Relaxed surfaces of NiSO4 (Cmcm)

Miller indices refer to the conventional cell with roughly a = 5.2 Å, b = 7.8 Å, c = 6.3 Å. A slab's termination, or an adsorbate's site, needn't be the most stable one. Unless it was free, the lattice is the bulk crystal's, which may come from another functional.

A (011) slab with H2O added as an adsorbate (2 H, 16 Ni, 65 O and 16 S atoms), relaxed in r2SCAN+U with the first 32 atoms held:
99
Lattice="-10.3404 0 0 -5.1702 -10.0912 0 0 0 23.4903" pbc="T T F"
O -10.341 -5.346 5.622
O -5.172 -5.343 5.622
O -14.306 -8.231 5.81
O -11.552 -8.231 5.81
O -9.136 -8.231 5.811
O -6.382 -8.232 5.81
O -10.344 -0.226 5.916
O -5.175 -0.226 5.916
S -10.344 -8.877 6.348
S -5.174 -8.877 6.347
Ni -12.929 -7.198 6.807
Ni -7.758 -7.198 6.808
S -10.342 -5.139 7.033
S -5.172 -5.138 7.033
Ni -10.343 -1.829 6.967
Ni -5.173 -1.828 6.968
O -10.342 -3.717 7.451
O -5.171 -3.716 7.453
O -11.571 -5.777 7.677
O -9.113 -5.777 7.678
O -6.401 -5.777 7.677
O -3.943 -5.776 7.677
O -10.343 -8.771 7.819
O -5.173 -8.771 7.819
O -7.757 -3.232 8.221
O -2.586 -3.232 8.222
O -8.967 -1.152 8.254
O -6.548 -1.152 8.255
O -3.796 -1.152 8.254
O -1.378 -1.152 8.255
O -12.928 -8.41 8.403
O -7.758 -8.41 8.403
S -7.758 -1.886 8.771
S -2.587 -1.886 8.771
Ni -7.751 -5.059 9.115
Ni -2.593 -5.06 9.115
Ni -10.343 -9.986 9.332
Ni -5.173 -9.978 9.327
S -12.928 -8.172 9.837
S -7.758 -8.172 9.837
O -12.926 -6.763 10.194
O -7.76 -6.763 10.195
O -7.757 -1.8 10.219
O -2.589 -1.8 10.219
O -14.138 -8.844 10.436
O -11.718 -8.846 10.437
O -8.969 -8.846 10.437
O -6.549 -8.844 10.437
O -11.552 -4.315 10.551
O -9.133 -4.316 10.552
O -6.382 -4.319 10.584
O -3.962 -4.319 10.584
O -10.343 -6.399 10.798
O -5.173 -6.398 10.799
O -10.343 -1.258 10.754
O -5.173 -1.272 10.773
S -10.343 -4.988 11.151
S -5.172 -4.996 11.19
Ni -7.755 -3.178 11.659
Ni -2.59 -3.178 11.658
Ni -10.343 -8.103 11.874
Ni -5.174 -8.088 11.875
S -10.344 -1.174 12.201
S -5.173 -1.186 12.22
O -10.343 -4.751 12.586
O -5.173 -4.787 12.624
O -9.136 -1.909 12.713
O -6.381 -1.922 12.739
O -3.966 -1.922 12.74
O -1.211 -1.91 12.712
O -10.344 -9.93 12.768
O -5.174 -9.922 12.761
O -7.78 -4.362 13.192
O -2.566 -4.362 13.192
O -11.683 -7.392 13.332
O -9.004 -7.393 13.334
O -6.557 -7.382 13.29
O -3.79 -7.382 13.29
O -12.916 -9.456 13.462
O -7.771 -9.456 13.462
S -12.925 -8.047 13.914
S -7.762 -8.047 13.915
Ni -7.771 -1.232 14.001
Ni -2.576 -1.232 14.002
Ni -10.343 -5.947 14.188
Ni -5.173 -5.966 14.321
S -7.789 -4.242 14.663
S -2.557 -4.242 14.662
O -7.866 -2.796 15.082
O -2.479 -2.797 15.082
O -11.713 -4.939 15.196
O -8.974 -4.938 15.196
O -6.566 -4.816 15.221
O -3.78 -4.815 15.221
O -12.944 -7.91 15.346
O -7.743 -7.91 15.347
O -5.172 -7.088 15.981
H -5.973 -7.629 16.055
H -4.366 -7.622 16.055

A (011) slab with H2O added as an adsorbate (2 H, 16 Ni, 65 O and 16 S atoms, net moment 2 μB), relaxed in r2SCAN+U with the first 32 atoms held:
99
Lattice="-10.3404 0 0 -5.1702 -10.0912 0 0 0 23.4903" pbc="T T F"
O -10.341 -5.346 5.622
O -5.172 -5.343 5.622
O -14.306 -8.231 5.81
O -11.552 -8.231 5.81
O -9.136 -8.231 5.811
O -6.382 -8.232 5.81
O -10.344 -0.226 5.916
O -5.175 -0.226 5.916
S -10.344 -8.877 6.348
S -5.174 -8.877 6.347
Ni -12.929 -7.198 6.807
Ni -7.758 -7.198 6.808
S -10.342 -5.139 7.033
S -5.172 -5.138 7.033
Ni -10.343 -1.829 6.967
Ni -5.173 -1.828 6.968
O -10.342 -3.717 7.451
O -5.171 -3.716 7.453
O -11.571 -5.777 7.677
O -9.113 -5.777 7.678
O -6.401 -5.777 7.677
O -3.943 -5.776 7.677
O -10.343 -8.771 7.819
O -5.173 -8.771 7.819
O -7.757 -3.232 8.221
O -2.586 -3.232 8.222
O -8.967 -1.152 8.254
O -6.548 -1.152 8.255
O -3.796 -1.152 8.254
O -1.378 -1.152 8.255
O -12.928 -8.41 8.403
O -7.758 -8.41 8.403
S -7.758 -1.886 8.772
S -2.588 -1.885 8.771
Ni -12.919 -5.055 9.114
Ni -7.754 -5.06 9.109
Ni -10.343 -9.987 9.331
Ni -5.175 -9.989 9.336
S -12.922 -8.17 9.836
S -7.752 -8.173 9.837
O -12.922 -6.761 10.194
O -7.755 -6.763 10.195
O -7.775 -1.802 10.219
O -2.587 -1.786 10.216
O -8.959 -8.851 10.436
O -14.134 -8.842 10.438
O -11.717 -8.846 10.438
O -6.536 -8.837 10.438
O -3.948 -4.313 10.548
O -11.544 -4.312 10.578
O -9.123 -4.324 10.555
O -6.37 -4.313 10.561
O -5.204 -1.276 10.734
O -10.34 -6.404 10.822
O -5.162 -6.394 10.795
O -10.355 -1.263 10.806
S -10.334 -4.991 11.163
S -5.155 -4.983 11.15
Ni -7.755 -3.178 11.659
Ni -2.616 -3.118 11.679
Ni -10.331 -8.144 11.875
Ni -5.132 -8.083 11.875
S -5.176 -1.231 12.191
S -10.35 -1.151 12.252
O -10.306 -4.751 12.6
O -5.14 -4.752 12.587
O -10.33 -9.971 12.746
O -4.043 -2.021 12.695
O -6.447 -1.907 12.69
O -5.095 -9.891 12.779
O -9.186 -1.943 12.785
O -1.277 -1.804 12.765
O -7.722 -4.413 13.172
O -2.512 -4.346 13.175
O -11.647 -7.399 13.34
O -8.922 -7.442 13.306
O -3.766 -7.351 13.33
O -7.669 -9.502 13.371
O -6.478 -7.397 13.359
O -12.909 -9.429 13.626
S -7.697 -8.11 13.892
S -12.89 -7.999 13.995
Ni -7.752 -1.256 14.012
Ni -10.299 -5.978 14.168
Ni -5.068 -5.905 14.2
Ni -2.347 -1.126 14.205
S -7.715 -4.309 14.64
S -2.486 -4.228 14.638
O -7.735 -2.873 15.075
O -2.328 -2.798 15.085
O -11.683 -4.981 15.179
O -8.907 -4.987 15.185
O -6.501 -4.948 15.183
O -3.747 -4.759 15.191
O -7.734 -8.061 15.339
O -12.899 -7.746 15.4
O -3.332 -0.491 15.673
H -8.265 -9.637 15.847
H -3.164 -1.035 16.45

A (011) slab with H2O added as an adsorbate (2 H, 16 Ni, 65 O and 16 S atoms, net moment 2 μB), relaxed in r2SCAN+U with the first 32 atoms held:
99
Lattice="-10.3404 0 0 -5.1702 -10.0912 0 0 0 23.4903" pbc="T T F"
O -10.341 -5.346 5.622
O -5.172 -5.343 5.622
O -14.306 -8.231 5.81
O -11.552 -8.231 5.81
O -9.136 -8.231 5.811
O -6.382 -8.232 5.81
O -10.344 -0.226 5.916
O -5.175 -0.226 5.916
S -10.344 -8.877 6.348
S -5.174 -8.877 6.347
Ni -12.929 -7.198 6.807
Ni -7.758 -7.198 6.808
S -10.342 -5.139 7.033
S -5.172 -5.138 7.033
Ni -10.343 -1.829 6.967
Ni -5.173 -1.828 6.968
O -10.342 -3.717 7.451
O -5.171 -3.716 7.453
O -11.571 -5.777 7.677
O -9.113 -5.777 7.678
O -6.401 -5.777 7.677
O -3.943 -5.776 7.677
O -10.343 -8.771 7.819
O -5.173 -8.771 7.819
O -7.757 -3.232 8.221
O -2.586 -3.232 8.222
O -8.967 -1.152 8.254
O -6.548 -1.152 8.255
O -3.796 -1.152 8.254
O -1.378 -1.152 8.255
O -12.928 -8.41 8.403
O -7.758 -8.41 8.403
S -7.757 -1.886 8.772
S -2.587 -1.886 8.773
Ni -12.928 -5.057 9.118
Ni -7.755 -5.057 9.119
Ni -10.343 -9.985 9.337
Ni -5.173 -9.98 9.322
S -12.929 -8.171 9.836
S -7.758 -8.172 9.836
O -12.934 -6.761 10.191
O -7.751 -6.762 10.192
O -7.755 -1.8 10.219
O -2.591 -1.801 10.22
O -6.549 -8.85 10.429
O -14.138 -8.847 10.429
O -11.718 -8.84 10.439
O -8.97 -8.839 10.438
O -11.553 -4.314 10.556
O -9.131 -4.315 10.555
O -6.377 -4.31 10.628
O -3.962 -4.311 10.629
O -10.342 -1.257 10.745
O -10.342 -6.398 10.795
O -5.171 -6.384 10.842
O -5.173 -1.27 10.784
S -10.342 -4.989 11.155
S -5.17 -4.986 11.225
Ni -7.765 -3.163 11.673
Ni -2.579 -3.166 11.679
Ni -10.347 -8.097 11.882
Ni -5.176 -8.107 11.858
S -10.344 -1.174 12.192
S -5.174 -1.18 12.233
O -10.342 -4.756 12.588
O -5.17 -4.751 12.671
O -9.136 -1.904 12.703
O -1.211 -1.906 12.7
O -10.349 -9.922 12.772
O -5.175 -9.924 12.757
O -6.383 -1.914 12.753
O -3.967 -1.913 12.756
O -14.117 -7.39 13.2
O -6.597 -7.398 13.17
O -7.803 -4.338 13.21
O -2.547 -4.332 13.226
O -11.679 -7.39 13.347
O -7.8 -9.464 13.448
O -9.028 -7.401 13.354
O -12.904 -9.455 13.457
S -12.944 -8.038 13.878
S -7.752 -8.047 13.867
Ni -7.788 -1.218 14.008
Ni -2.558 -1.219 14.009
Ni -10.335 -5.947 14.201
Ni -5.166 -5.845 14.235
S -7.813 -4.207 14.682
S -2.511 -4.199 14.699
O -7.96 -2.763 15.091
O -2.358 -2.751 15.099
O -8.964 -4.955 15.217
O -11.686 -4.939 15.217
O -6.562 -4.712 15.236
O -13.031 -7.879 15.311
O -7.648 -7.887 15.298
O -3.747 -4.705 15.277
H -5.988 -7.419 15.795
H -4.354 -7.411 15.803
O -5.174 -6.875 15.766

A (011) slab with H2O added as an adsorbate (2 H, 16 Ni, 65 O and 16 S atoms), relaxed in r2SCAN+U with the first 32 atoms held:
99
Lattice="-10.3404 0 0 -5.1702 -10.0912 0 0 0 23.4903" pbc="T T F"
O -10.341 -5.346 5.622
O -5.172 -5.343 5.622
O -14.306 -8.231 5.81
O -11.552 -8.231 5.81
O -9.136 -8.231 5.811
O -6.382 -8.232 5.81
O -10.344 -0.226 5.916
O -5.175 -0.226 5.916
S -10.344 -8.877 6.348
S -5.174 -8.877 6.347
Ni -12.929 -7.198 6.807
Ni -7.758 -7.198 6.808
S -10.342 -5.139 7.033
S -5.172 -5.138 7.033
Ni -10.343 -1.829 6.967
Ni -5.173 -1.828 6.968
O -10.342 -3.717 7.451
O -5.171 -3.716 7.453
O -11.571 -5.777 7.677
O -9.113 -5.777 7.678
O -6.401 -5.777 7.677
O -3.943 -5.776 7.677
O -10.343 -8.771 7.819
O -5.173 -8.771 7.819
O -7.757 -3.232 8.221
O -2.586 -3.232 8.222
O -8.967 -1.152 8.254
O -6.548 -1.152 8.255
O -3.796 -1.152 8.254
O -1.378 -1.152 8.255
O -12.928 -8.41 8.403
O -7.758 -8.41 8.403
S -7.758 -1.886 8.771
S -2.587 -1.887 8.774
Ni -12.926 -5.056 9.112
Ni -7.756 -5.059 9.108
Ni -10.34 -9.989 9.332
Ni -5.176 -9.986 9.334
S -12.929 -8.171 9.836
S -7.757 -8.17 9.836
O -12.928 -6.762 10.194
O -7.758 -6.761 10.193
O -7.759 -1.796 10.219
O -2.588 -1.797 10.22
O -14.139 -8.844 10.436
O -11.72 -8.847 10.435
O -8.969 -8.842 10.433
O -6.545 -8.839 10.436
O -9.131 -4.308 10.546
O -11.554 -4.301 10.554
O -6.38 -4.308 10.553
O -3.957 -4.305 10.556
O -10.348 -6.386 10.786
O -5.168 -6.387 10.801
O -10.35 -1.264 10.78
O -5.168 -1.271 10.776
S -10.344 -4.978 11.145
S -5.168 -4.977 11.153
Ni -7.761 -3.17 11.657
Ni -2.588 -3.156 11.682
Ni -10.353 -8.099 11.856
Ni -5.157 -8.095 11.873
S -10.357 -1.178 12.229
S -5.172 -1.179 12.225
O -10.336 -4.742 12.581
O -5.167 -4.734 12.588
O -9.151 -1.927 12.745
O -6.387 -1.914 12.734
O -1.233 -1.886 12.749
O -10.356 -9.918 12.762
O -5.151 -9.919 12.774
O -3.969 -1.906 12.753
O -7.75 -4.388 13.172
O -2.574 -4.399 13.179
O -7.733 -9.412 13.307
O -11.691 -7.392 13.31
O -3.808 -7.382 13.315
O -8.974 -7.345 13.256
O -6.518 -7.342 13.314
O -12.927 -9.448 13.533
S -7.757 -8.042 13.84
S -12.921 -8.029 13.954
Ni -7.763 -1.247 14.012
Ni -2.628 -1.184 14.091
Ni -10.337 -5.964 14.157
Ni -5.149 -5.942 14.177
S -7.753 -4.289 14.642
S -2.563 -4.303 14.652
O -7.759 -2.85 15.079
O -2.518 -2.883 15.1
O -11.717 -4.999 15.182
O -8.957 -4.947 15.177
O -6.546 -4.937 15.184
O -3.787 -4.931 15.189
O -7.802 -7.985 15.285
O -12.92 -7.832 15.367
O -3.557 -0.409 15.694
H -8.472 -9.563 15.842
H -3.456 -0.913 16.507

A (011) slab with NH3 added as an adsorbate (3 H, 1 N, 16 Ni, 64 O and 16 S atoms), relaxed in r2SCAN+U with the first 32 atoms held:
100
Lattice="-10.3404 0 0 -5.1702 -10.0912 0 0 0 23.4903" pbc="T T F"
O -10.341 -5.346 5.622
O -5.172 -5.343 5.622
O -14.306 -8.231 5.81
O -11.552 -8.231 5.81
O -9.136 -8.231 5.811
O -6.382 -8.232 5.81
O -10.344 -0.226 5.916
O -5.175 -0.226 5.916
S -10.344 -8.877 6.348
S -5.174 -8.877 6.347
Ni -12.929 -7.198 6.807
Ni -7.758 -7.198 6.808
S -10.342 -5.139 7.033
S -5.172 -5.138 7.033
Ni -10.343 -1.829 6.967
Ni -5.173 -1.828 6.968
O -10.342 -3.717 7.451
O -5.171 -3.716 7.453
O -11.571 -5.777 7.677
O -9.113 -5.777 7.678
O -6.401 -5.777 7.677
O -3.943 -5.776 7.677
O -10.343 -8.771 7.819
O -5.173 -8.771 7.819
O -7.757 -3.232 8.221
O -2.586 -3.232 8.222
O -8.967 -1.152 8.254
O -6.548 -1.152 8.255
O -3.796 -1.152 8.254
O -1.378 -1.152 8.255
O -12.928 -8.41 8.403
O -7.758 -8.41 8.403
S -7.758 -1.886 8.771
S -2.587 -1.887 8.774
Ni -12.926 -5.056 9.113
Ni -7.755 -5.06 9.107
Ni -10.339 -9.987 9.332
Ni -5.176 -9.987 9.334
S -12.926 -8.172 9.836
S -7.755 -8.171 9.836
O -12.926 -6.764 10.194
O -7.757 -6.761 10.194
O -7.761 -1.796 10.219
O -2.593 -1.799 10.221
O -14.136 -8.847 10.436
O -11.716 -8.847 10.435
O -8.966 -8.844 10.434
O -6.543 -8.84 10.434
O -9.131 -4.311 10.542
O -6.379 -4.306 10.549
O -11.553 -4.303 10.555
O -3.955 -4.301 10.553
O -10.346 -6.389 10.787
O -5.163 -6.385 10.793
O -10.365 -1.268 10.777
O -5.17 -1.263 10.781
S -10.342 -4.98 11.144
S -5.165 -4.975 11.149
Ni -7.766 -3.175 11.65
Ni -2.586 -3.157 11.689
Ni -10.341 -8.102 11.862
Ni -5.158 -8.095 11.867
S -10.374 -1.179 12.227
S -5.174 -1.185 12.229
O -10.33 -4.743 12.579
O -5.166 -4.733 12.583
O -9.173 -1.946 12.736
O -6.396 -1.911 12.734
O -10.345 -9.926 12.781
O -5.142 -9.92 12.768
O -3.978 -1.919 12.759
O -1.254 -1.869 12.755
O -7.749 -4.384 13.173
O -2.568 -4.418 13.171
O -7.712 -9.394 13.343
O -11.687 -7.4 13.307
O -3.802 -7.393 13.318
O -8.973 -7.344 13.267
O -6.509 -7.319 13.274
O -12.914 -9.458 13.52
S -12.915 -8.039 13.948
S -7.733 -8.015 13.853
Ni -7.803 -1.254 13.99
Ni -2.663 -1.172 14.133
Ni -10.318 -5.967 14.154
Ni -5.152 -5.948 14.168
S -7.747 -4.282 14.642
S -2.554 -4.325 14.645
O -2.506 -2.909 15.096
O -7.755 -2.84 15.076
O -11.708 -5.025 15.174
O -3.777 -4.956 15.181
O -8.948 -4.939 15.182
O -6.534 -4.919 15.181
O -7.742 -7.897 15.288
O -12.904 -7.859 15.365
H -4.708 -0.258 15.397
N -3.76 -0.477 15.689
H -8.54 -9.695 16.042
H -3.812 -1.16 16.438

A (011) slab with NH3 added as an adsorbate (3 H, 1 N, 16 Ni, 64 O and 16 S atoms, net moment 2 μB), relaxed in r2SCAN+U with the first 32 atoms held:
100
Lattice="-10.3404 0 0 -5.1702 -10.0912 0 0 0 23.4903" pbc="T T F"
O -10.341 -5.346 5.622
O -5.172 -5.343 5.622
O -14.306 -8.231 5.81
O -11.552 -8.231 5.81
O -9.136 -8.231 5.811
O -6.382 -8.232 5.81
O -10.344 -0.226 5.916
O -5.175 -0.226 5.916
S -10.344 -8.877 6.348
S -5.174 -8.877 6.347
Ni -12.929 -7.198 6.807
Ni -7.758 -7.198 6.808
S -10.342 -5.139 7.033
S -5.172 -5.138 7.033
Ni -10.343 -1.829 6.967
Ni -5.173 -1.828 6.968
O -10.342 -3.717 7.451
O -5.171 -3.716 7.453
O -11.571 -5.777 7.677
O -9.113 -5.777 7.678
O -6.401 -5.777 7.677
O -3.943 -5.776 7.677
O -10.343 -8.771 7.819
O -5.173 -8.771 7.819
O -7.757 -3.232 8.221
O -2.586 -3.232 8.222
O -8.967 -1.152 8.254
O -6.548 -1.152 8.255
O -3.796 -1.152 8.254
O -1.378 -1.152 8.255
O -12.928 -8.41 8.403
O -7.758 -8.41 8.403
S -7.759 -1.886 8.771
S -2.589 -1.885 8.772
Ni -12.92 -5.056 9.114
Ni -7.754 -5.062 9.108
Ni -10.341 -9.984 9.33
Ni -5.175 -9.99 9.335
S -12.922 -8.171 9.836
S -7.75 -8.172 9.837
O -12.923 -6.762 10.194
O -7.753 -6.763 10.196
O -7.775 -1.799 10.218
O -2.592 -1.788 10.217
O -8.956 -8.852 10.439
O -14.132 -8.845 10.438
O -11.714 -8.846 10.436
O -6.534 -8.838 10.435
O -3.951 -4.311 10.545
O -11.546 -4.316 10.576
O -9.125 -4.326 10.551
O -6.374 -4.315 10.558
O -5.205 -1.264 10.741
O -10.338 -6.408 10.815
O -5.159 -6.393 10.794
O -10.375 -1.264 10.802
S -5.157 -4.983 11.148
S -10.334 -4.995 11.16
Ni -7.761 -3.178 11.654
Ni -2.609 -3.126 11.68
Ni -10.322 -8.144 11.877
Ni -5.134 -8.087 11.869
S -10.364 -1.155 12.248
S -5.173 -1.236 12.195
O -10.311 -4.755 12.596
O -5.145 -4.746 12.584
O -4.039 -2.032 12.689
O -6.441 -1.906 12.7
O -10.308 -9.979 12.772
O -5.1 -9.895 12.775
O -9.187 -1.948 12.76
O -1.27 -1.812 12.787
O -7.729 -4.403 13.172
O -2.526 -4.369 13.166
O -14.105 -7.362 13.335
O -11.647 -7.398 13.327
O -8.929 -7.44 13.315
O -6.479 -7.374 13.318
O -7.644 -9.482 13.438
O -12.895 -9.439 13.561
S -7.685 -8.074 13.915
S -12.884 -8.018 13.974
Ni -7.785 -1.252 13.994
Ni -10.289 -5.981 14.162
Ni -5.093 -5.918 14.183
Ni -2.368 -1.129 14.244
S -7.721 -4.296 14.639
S -2.496 -4.259 14.629
O -7.74 -2.856 15.074
O -2.366 -2.832 15.084
O -11.68 -4.996 15.168
O -8.913 -4.968 15.186
O -6.501 -4.925 15.179
O -3.743 -4.822 15.186
O -7.697 -7.942 15.347
H -4.391 -0.375 15.318
O -12.875 -7.815 15.388
N -3.456 -0.551 15.675
H -8.28 -9.762 16.061
H -3.5 -1.278 16.382

A (011) slab with NH3 added as an adsorbate (3 H, 1 N, 16 Ni, 64 O and 16 S atoms), relaxed in r2SCAN+U with the first 32 atoms held:
100
Lattice="-10.3404 0 0 -5.1702 -10.0912 0 0 0 23.4903" pbc="T T F"
O -10.341 -5.346 5.622
O -5.172 -5.343 5.622
O -14.306 -8.231 5.81
O -11.552 -8.231 5.81
O -9.136 -8.231 5.811
O -6.382 -8.232 5.81
O -10.344 -0.226 5.916
O -5.175 -0.226 5.916
S -10.344 -8.877 6.348
S -5.174 -8.877 6.347
Ni -12.929 -7.198 6.807
Ni -7.758 -7.198 6.808
S -10.342 -5.139 7.033
S -5.172 -5.138 7.033
Ni -10.343 -1.829 6.967
Ni -5.173 -1.828 6.968
O -10.342 -3.717 7.451
O -5.171 -3.716 7.453
O -11.571 -5.777 7.677
O -9.113 -5.777 7.678
O -6.401 -5.777 7.677
O -3.943 -5.776 7.677
O -10.343 -8.771 7.819
O -5.173 -8.771 7.819
O -7.757 -3.232 8.221
O -2.586 -3.232 8.222
O -8.967 -1.152 8.254
O -6.548 -1.152 8.255
O -3.796 -1.152 8.254
O -1.378 -1.152 8.255
O -12.928 -8.41 8.403
O -7.758 -8.41 8.403
S -7.758 -1.886 8.771
S -2.587 -1.887 8.774
Ni -12.926 -5.055 9.113
Ni -7.754 -5.06 9.107
Ni -10.339 -9.987 9.331
Ni -5.175 -9.987 9.334
S -12.926 -8.172 9.836
S -7.754 -8.17 9.836
O -12.925 -6.763 10.194
O -7.756 -6.761 10.193
O -7.761 -1.796 10.219
O -2.592 -1.798 10.221
O -14.135 -8.846 10.437
O -11.716 -8.847 10.435
O -8.966 -8.844 10.434
O -6.542 -8.839 10.434
O -9.13 -4.31 10.541
O -11.552 -4.302 10.556
O -6.377 -4.306 10.551
O -3.954 -4.301 10.554
O -10.346 -6.388 10.785
O -5.162 -6.385 10.796
O -10.364 -1.266 10.778
O -5.169 -1.263 10.779
S -10.341 -4.98 11.144
S -5.164 -4.975 11.15
Ni -7.766 -3.173 11.651
Ni -2.585 -3.156 11.688
Ni -10.34 -8.1 11.858
Ni -5.156 -8.094 11.87
S -10.373 -1.178 12.228
S -5.174 -1.185 12.227
O -10.328 -4.743 12.579
O -5.163 -4.733 12.585
O -9.173 -1.946 12.738
O -6.398 -1.909 12.732
O -10.345 -9.925 12.778
O -5.139 -9.92 12.77
O -3.98 -1.921 12.758
O -1.253 -1.868 12.755
O -7.746 -4.382 13.173
O -2.565 -4.415 13.172
O -7.708 -9.398 13.343
O -11.682 -7.401 13.307
O -3.798 -7.391 13.32
O -8.967 -7.345 13.26
O -6.505 -7.322 13.28
O -12.911 -9.457 13.522
S -12.91 -8.038 13.949
S -7.732 -8.019 13.854
Ni -7.803 -1.253 13.991
Ni -2.666 -1.175 14.132
Ni -10.314 -5.969 14.153
Ni -5.15 -5.945 14.171
S -7.746 -4.28 14.642
S -2.55 -4.323 14.646
O -2.488 -2.908 15.098
O -7.751 -2.838 15.078
O -11.711 -5.036 15.173
O -8.949 -4.935 15.181
O -6.534 -4.919 15.183
O -3.78 -4.943 15.183
O -7.752 -7.908 15.287
H -4.706 -0.174 15.329
O -12.899 -7.858 15.366
N -3.804 -0.493 15.665
H -8.543 -9.773 16.105
H -3.954 -1.22 16.356

A (011) slab (16 Ni, 64 O and 16 S atoms), relaxed in r2SCAN+U with the first 32 atoms held:
96
Lattice="-10.3404 0 0 -5.1702 -10.0912 0 0 0 23.4903" pbc="T T F"
O -10.341 -5.346 5.622
O -5.172 -5.343 5.622
O -14.306 -8.231 5.81
O -11.552 -8.231 5.81
O -9.136 -8.231 5.811
O -6.382 -8.232 5.81
O -10.344 -0.226 5.916
O -5.175 -0.226 5.916
S -10.344 -8.877 6.348
S -5.174 -8.877 6.347
Ni -12.929 -7.198 6.807
Ni -7.758 -7.198 6.808
S -10.342 -5.139 7.033
S -5.172 -5.138 7.033
Ni -10.343 -1.829 6.967
Ni -5.173 -1.828 6.968
O -10.342 -3.717 7.451
O -5.171 -3.716 7.453
O -11.571 -5.777 7.677
O -9.113 -5.777 7.678
O -6.401 -5.777 7.677
O -3.943 -5.776 7.677
O -10.343 -8.771 7.819
O -5.173 -8.771 7.819
O -7.757 -3.232 8.221
O -2.586 -3.232 8.222
O -8.967 -1.152 8.254
O -6.548 -1.152 8.255
O -3.796 -1.152 8.254
O -1.378 -1.152 8.255
O -12.928 -8.41 8.403
O -7.758 -8.41 8.403
S -7.757 -1.886 8.771
S -2.587 -1.886 8.771
Ni -12.927 -5.06 9.109
Ni -7.757 -5.06 9.11
Ni -10.344 -9.983 9.333
Ni -5.173 -9.983 9.333
S -12.929 -8.171 9.837
S -7.759 -8.172 9.837
O -12.928 -6.762 10.193
O -7.758 -6.762 10.193
O -7.758 -1.798 10.219
O -2.587 -1.798 10.219
O -14.14 -8.843 10.437
O -11.719 -8.845 10.438
O -8.97 -8.843 10.437
O -6.549 -8.845 10.438
O -11.552 -4.311 10.551
O -9.131 -4.313 10.553
O -6.382 -4.311 10.551
O -3.961 -4.313 10.553
O -10.344 -6.394 10.796
O -5.173 -6.394 10.796
O -10.341 -1.266 10.772
O -5.174 -1.267 10.772
S -10.343 -4.985 11.152
S -5.172 -4.985 11.152
Ni -7.757 -3.174 11.657
Ni -2.586 -3.172 11.657
Ni -10.345 -8.096 11.88
Ni -5.176 -8.096 11.88
S -10.34 -1.178 12.219
S -5.173 -1.178 12.219
O -10.344 -4.747 12.587
O -5.173 -4.746 12.587
O -9.131 -1.913 12.735
O -6.381 -1.915 12.736
O -3.962 -1.91 12.735
O -1.208 -1.913 12.736
O -10.347 -9.924 12.769
O -5.17 -9.924 12.77
O -7.758 -4.386 13.171
O -2.587 -4.383 13.171
O -11.702 -7.378 13.311
O -8.989 -7.381 13.312
O -6.533 -7.378 13.308
O -3.819 -7.381 13.316
O -12.928 -9.44 13.544
O -7.758 -9.442 13.523
S -12.928 -8.017 13.96
S -7.759 -8.023 13.951
Ni -7.755 -1.239 14.023
Ni -2.585 -1.237 14.022
Ni -10.347 -5.96 14.182
Ni -5.174 -5.958 14.182
S -7.76 -4.282 14.642
S -2.59 -4.278 14.642
O -7.757 -2.842 15.074
O -2.585 -2.838 15.075
O -11.725 -4.927 15.181
O -8.971 -4.925 15.178
O -6.555 -4.932 15.181
O -3.801 -4.919 15.178
O -12.925 -7.808 15.37
O -7.757 -7.828 15.363
